Relaxed crystal structures

Y15IrSi16 (Cmm2), relaxed in r2SCAN:
{"group": "Cmm2", "cell": {"a": 8.477, "b": 15.268, "c": 10.52}, "sites": [["Y", "2a", 0, 0, 0], ["Y", "4c", 0.25, 0.25, 0.498], ["Y", "4d", 0.2493, 0, 0.5019], ["Y", "4e", 0, 0.1234, 0.2821], ["Y", "4e", 0, 0.246, 0.9995], ["Y", "4e", 0, 0.3767, 0.2784], ["Y", "8f", 0.2421, 0.3779, 0.7864], ["Ir", "2b", 0, 0.5, 0.9363], ["Si", "2a", 0, 0, 0.7171], ["Si", "2b", 0, 0.5, 0.713], ["Si", "4c", 0.25, 0.25, 0.2139], ["Si", "4d", 0.2499, 0, 0.2206], ["Si", "4e", 0, 0.1251, 0.5666], ["Si", "4e", 0, 0.2474, 0.7158], ["Si", "4e", 0, 0.3739, 0.5665], ["Si", "8f", 0.2391, 0.379, 0.0663]]}

SrY15Si16 (Cmm2), relaxed in r2SCAN:
{"group": "Cmm2", "cell": {"a": 8.627, "b": 15.403, "c": 10.604}, "sites": [["Sr", "2a", 0, 0, 0], ["Y", "2b", 0, 0.5, 0.0085], ["Y", "4c", 0.25, 0.25, 0.5079], ["Y", "4d", 0.2508, 0, 0.5055], ["Y", "4e", 0, 0.1252, 0.2867], ["Y", "4e", 0, 0.2501, 0.0081], ["Y", "4e", 0, 0.3741, 0.29], ["Y", "8f", 0.2482, 0.3746, 0.7864], ["Si", "2a", 0, 0, 0.7109], ["Si", "2b", 0, 0.5, 0.7232], ["Si", "4c", 0.25, 0.25, 0.2251], ["Si", "4d", 0.2531, 0, 0.2246], ["Si", "4e", 0, 0.1256, 0.5686], ["Si", "4e", 0, 0.2489, 0.7252], ["Si", "4e", 0, 0.3751, 0.5728], ["Si", "8f", 0.2458, 0.3731, 0.0754]]}

Y15AuSi16 (Cmm2), relaxed in r2SCAN:
{"group": "Cmm2", "cell": {"a": 8.565, "b": 15.287, "c": 10.532}, "sites": [["Y", "2a", 0, 0, 0], ["Y", "4c", 0.25, 0.25, 0.4979], ["Y", "4d", 0.2486, 0, 0.4994], ["Y", "4e", 0, 0.1249, 0.2816], ["Y", "4e", 0, 0.2485, 0.9987], ["Y", "4e", 0, 0.377, 0.274], ["Y", "8f", 0.247, 0.3761, 0.7825], ["Au", "2b", 0, 0.5, 0.9339], ["Si", "2a", 0, 0, 0.7176], ["Si", "2b", 0, 0.5, 0.6984], ["Si", "4c", 0.25, 0.25, 0.2146], ["Si", "4d", 0.248, 0, 0.2191], ["Si", "4e", 0, 0.1249, 0.5661], ["Si", "4e", 0, 0.2491, 0.7162], ["Si", "4e", 0, 0.3728, 0.5618], ["Si", "8f", 0.2469, 0.3765, 0.0666]]}

Y15SnSi16 (Cmm2), relaxed in r2SCAN:
{"group": "Cmm2", "cell": {"a": 8.612, "b": 15.317, "c": 10.543}, "sites": [["Y", "2a", 0, 0, 0], ["Y", "4c", 0.25, 0.25, 0.4992], ["Y", "4d", 0.2489, 0, 0.4983], ["Y", "4e", 0, 0.126, 0.2821], ["Y", "4e", 0, 0.2507, 0.9985], ["Y", "4e", 0, 0.3799, 0.2698], ["Y", "8f", 0.247, 0.3769, 0.7823], ["Sn", "2b", 0, 0.5, 0.9756], ["Si", "2a", 0, 0, 0.7161], ["Si", "2b", 0, 0.5, 0.6986], ["Si", "4c", 0.25, 0.25, 0.2157], ["Si", "4d", 0.2438, 0, 0.219], ["Si", "4e", 0, 0.125, 0.5657], ["Si", "4e", 0, 0.2502, 0.7155], ["Si", "4e", 0, 0.3731, 0.559], ["Si", "8f", 0.2449, 0.1264, 0.0681]]}

Y15TaSi16 (Cmm2), relaxed in r2SCAN:
{"group": "Cmm2", "cell": {"a": 8.443, "b": 15.325, "c": 10.477}, "sites": [["Y", "2a", 0, 0, 0], ["Y", "4c", 0.25, 0.25, 0.4997], ["Y", "4d", 0.2511, 0, 0.4971], ["Y", "4e", 0, 0.1239, 0.7212], ["Y", "4e", 0, 0.2459, 0.0008], ["Y", "4e", 0, 0.3751, 0.7187], ["Y", "8f", 0.2467, 0.3754, 0.2157], ["Ta", "2b", 0, 0.5, 0.9895], ["Si", "2a", 0, 0, 0.2838], ["Si", "2b", 0, 0.5, 0.2619], ["Si", "4c", 0.25, 0.25, 0.7856], ["Si", "4d", 0.256, 0, 0.786], ["Si", "4e", 0, 0.1248, 0.4359], ["Si", "4e", 0, 0.2486, 0.2857], ["Si", "4e", 0, 0.3756, 0.4285], ["Si", "8f", 0.2394, 0.3789, 0.9388]]}

LaY15Si16 (Cmm2), relaxed in r2SCAN:
{"group": "Cmm2", "cell": {"a": 8.616, "b": 15.401, "c": 10.605}, "sites": [["La", "2a", 0, 0, 0], ["Y", "2b", 0, 0.5, 0.005], ["Y", "4c", 0.25, 0.25, 0.5046], ["Y", "4d", 0.2505, 0, 0.5027], ["Y", "4e", 0, 0.1251, 0.2846], ["Y", "4e", 0, 0.2496, 0.0051], ["Y", "4e", 0, 0.3744, 0.2864], ["Y", "8f", 0.2488, 0.3747, 0.7833], ["Si", "2a", 0, 0, 0.7115], ["Si", "2b", 0, 0.5, 0.72], ["Si", "4c", 0.25, 0.25, 0.2217], ["Si", "4d", 0.2533, 0, 0.2212], ["Si", "4e", 0, 0.1254, 0.5663], ["Si", "4e", 0, 0.2494, 0.721], ["Si", "4e", 0, 0.375, 0.5696], ["Si", "8f", 0.2462, 0.3735, 0.0712]]}

Y15ZrSi16 (Cmm2), relaxed in r2SCAN:
{"group": "Cmm2", "cell": {"a": 8.508, "b": 15.33, "c": 10.518}, "sites": [["Y", "2a", 0, 0, 0], ["Y", "4c", 0.25, 0.25, 0.5003], ["Y", "4d", 0.2506, 0, 0.4984], ["Y", "4e", 0, 0.1244, 0.7205], ["Y", "4e", 0, 0.2481, 0.0005], ["Y", "4e", 0, 0.3754, 0.7189], ["Y", "8f", 0.2479, 0.3753, 0.2171], ["Zr", "2b", 0, 0.5, 0.9942], ["Si", "2a", 0, 0, 0.2837], ["Si", "2b", 0, 0.5, 0.2724], ["Si", "4c", 0.25, 0.25, 0.7851], ["Si", "4d", 0.2529, 0, 0.7851], ["Si", "4e", 0, 0.1249, 0.4356], ["Si", "4e", 0, 0.2491, 0.2857], ["Si", "4e", 0, 0.3754, 0.4315], ["Si", "8f", 0.2447, 0.3769, 0.9374]]}

CaY15Si16 (Cmm2), relaxed in r2SCAN:
{"group": "Cmm2", "cell": {"a": 8.597, "b": 15.364, "c": 10.566}, "sites": [["Ca", "2a", 0, 0, 0], ["Y", "2b", 0, 0.5, 0.0037], ["Y", "4c", 0.25, 0.25, 0.5035], ["Y", "4d", 0.2504, 0, 0.5023], ["Y", "4e", 0, 0.125, 0.2824], ["Y", "4e", 0, 0.2503, 0.0034], ["Y", "4e", 0, 0.3745, 0.2848], ["Y", "8f", 0.2494, 0.3749, 0.7837], ["Si", "2a", 0, 0, 0.7129], ["Si", "2b", 0, 0.5, 0.7191], ["Si", "4c", 0.25, 0.25, 0.2197], ["Si", "4d", 0.251, 0, 0.2197], ["Si", "4e", 0, 0.1253, 0.5664], ["Si", "4e", 0, 0.2494, 0.7206], ["Si", "4e", 0, 0.3751, 0.5684], ["Si", "8f", 0.2487, 0.3744, 0.0696]]}
